Relaxed structures: I-42m Cu2ZnSiTe4(001) on F-43m CdSe(100)

1 cell of Cu2ZnSiTe4(001) on 2 of CdSe(100), with [100] along [001]; the film is strained by +2.7% and +2.7% in the plane and −3.4% along its normal. The learned potential PET-MAD placed the film on the substrate, for up to three pairs of terminations. DFT then relaxed up to 6 Å on each side of the interface, with the rest of the substrate held and the rest of the film rigid, and the same atoms of each slab alone.

The interface (16 Cd, 8 Cu, 16 Se, 4 Si, 16 Te and 4 Zn atoms), relaxed in r2SCAN+rVV10:
64
Lattice="4.3211 4.3211 0 -4.3211 4.3211 0 0 0 60.48" pbc="T T F"
Cd 4.313 4.314 7.884
Se -1.885 4.318 8.002
Se 1.869 4.32 8.002
Cd 2.156 2.158 9.559
Cd 2.156 6.48 9.562
Se -0.004 2.148 11.11
Se -0.006 6.495 11.11
Cd 0 0 12.626
Cd 0 4.321 12.626
Se -2.16 4.321 14.154
Se 2.16 4.321 14.154
Cd -2.161 2.161 15.682
Cd 2.161 2.161 15.682
Se 0 2.161 17.21
Se 0 6.482 17.21
Cd 0 0 18.737
Cd 0 4.321 18.737
Se -2.16 4.321 20.265
Se 2.16 4.321 20.265
Cd -2.161 2.161 21.793
Cd 2.161 2.161 21.793
Se 0 2.161 23.321
Se 0 6.482 23.321
Cd 0 0 24.848
Cd 0 4.321 24.848
Se -2.156 4.302 26.37
Se 2.154 4.345 26.369
Cd -2.156 6.485 27.845
Cd -2.154 2.163 27.929
Se 0.04 2.012 29.42
Se -0.03 6.637 29.417
Cd 0.009 4.325 30.605
Cu -4.314 4.323 30.727
Te -2.276 4.272 32.323
Te 2.29 4.375 32.325
Si -2.154 2.163 33.775
Zn -2.153 6.483 33.825
Te -0.084 2.171 35.294
Te 0.098 6.479 35.295
Cu -4.318 4.322 36.666
Cu 0.005 4.324 36.666
Te 2.163 4.25 38.032
Te -2.155 4.41 38.028
Zn -2.162 2.171 39.531
Si 2.162 2.169 39.526
Te 0.082 2.161 41.024
Te -0.081 6.486 41.027
Cu -4.316 4.324 42.39
Cu 0.003 4.322 42.39
Te -2.158 4.25 43.755
Te 2.166 4.41 43.752
Si -2.159 2.169 45.249
Zn 2.159 2.171 45.254
Te 0.082 6.482 46.748
Te -0.081 2.165 46.75
Cu -4.318 4.322 48.113
Cu 0.005 4.324 48.113
Te 2.15 4.258 49.482
Te -2.141 4.397 49.478
Zn -2.158 2.169 51.041
Si 2.164 2.164 50.973
Te 0.13 1.927 52.512
Te -0.124 6.731 52.511
Cu 0.004 4.329 52.596

The strained slab of I-42m Cu2ZnSiTe4(001) alone (8 Cu, 4 Si, 16 Te and 4 Zn atoms), relaxed in r2SCAN+rVV10:
32
Lattice="4.3211 4.3211 0 -4.3211 4.3211 0 0 0 33.6" pbc="T T F"
Cu -4.315 4.325 6.526
Te -1.921 4.202 6.665
Te 1.933 4.444 6.666
Si -2.155 2.163 8.213
Zn -2.156 6.484 8.158
Te -0.067 2.149 9.717
Te 0.076 6.498 9.716
Cu -4.318 4.322 11.077
Cu 0.005 4.324 11.078
Te 2.163 4.25 12.443
Te -2.155 4.41 12.44
Zn -2.162 2.171 13.942
Si 2.162 2.169 13.937
Te 0.082 2.161 15.435
Te -0.081 6.486 15.438
Cu -4.316 4.324 16.801
Cu 0.003 4.322 16.801
Te -2.158 4.25 18.166
Te 2.166 4.41 18.163
Si -2.159 2.169 19.66
Zn 2.159 2.171 19.666
Te -0.081 2.165 21.162
Te 0.082 6.482 21.159
Cu -4.318 4.322 22.524
Cu 0.005 4.324 22.524
Te 2.15 4.258 23.893
Te -2.141 4.397 23.89
Si 2.164 2.164 25.384
Zn -2.158 2.169 25.452
Te 0.13 1.927 26.923
Te -0.124 6.731 26.922
Cu 0.004 4.329 27.007

The interface (16 Cd, 8 Cu, 16 Se, 4 Si, 16 Te and 4 Zn atoms), relaxed in r2SCAN+rVV10:
64
Lattice="4.3211 4.3211 0 -4.3211 4.3211 0 0 0 60.48" pbc="T T F"
Se 2.143 4.314 6.51
Cd 2.156 2.676 8.394
Cd 2.163 5.965 8.383
Se -0.008 2.163 9.847
Se -0.001 6.483 9.84
Cd -4.298 4.322 11.387
Cd -0.021 4.327 11.39
Se -2.16 4.321 12.908
Se 2.16 4.321 12.908
Cd -2.161 2.161 14.436
Cd 2.161 2.161 14.436
Se 0 2.161 15.964
Se 0 6.482 15.964
Cd 0 0 17.491
Cd 0 4.321 17.491
Se -2.16 4.321 19.019
Se 2.16 4.321 19.019
Cd -2.161 2.161 20.547
Cd 2.161 2.161 20.547
Se 0 2.161 22.074
Se 0 6.482 22.074
Cd 0 0 23.602
Cd 0 4.321 23.602
Se -2.16 4.321 25.13
Se 2.16 4.321 25.13
Cd 2.156 6.476 26.624
Cd 2.165 2.183 26.659
Se -0.021 2.039 28.189
Se 0.02 6.362 28.201
Cd -3.874 4.134 29.656
Cd -0.445 4.12 29.664
Se -2.16 4.916 31.342
Cu -2.431 3.137 32.896
Te -0.171 2.445 33.631
Te -0.442 7.007 33.646
Zn -0.32 4.722 35.096
Si -0.318 0.408 35.161
Te -2.548 4.727 36.662
Te 1.909 4.74 36.651
Cu -2.475 2.57 38.019
Cu 1.848 2.572 38.02
Te -0.312 2.658 39.382
Te -0.315 6.819 39.385
Zn -0.319 0.418 40.884
Si -0.316 4.738 40.879
Te -2.397 4.73 42.377
Te 1.762 4.734 42.38
Cu -2.474 2.572 43.743
Cu 1.846 2.57 43.743
Te -0.315 2.498 45.109
Te -0.312 6.979 45.105
Si -0.317 0.416 46.602
Zn -0.319 4.74 46.608
Te -2.559 4.734 48.103
Te 1.925 4.73 48.101
Cu -2.475 2.57 49.466
Cu 1.848 2.572 49.466
Te -0.298 2.645 50.832
Te -0.328 6.827 50.835
Si -0.315 4.733 52.326
Zn -0.315 0.417 52.394
Cu 1.847 2.576 53.949
Te -2.349 4.496 53.865
Te 1.719 4.978 53.864
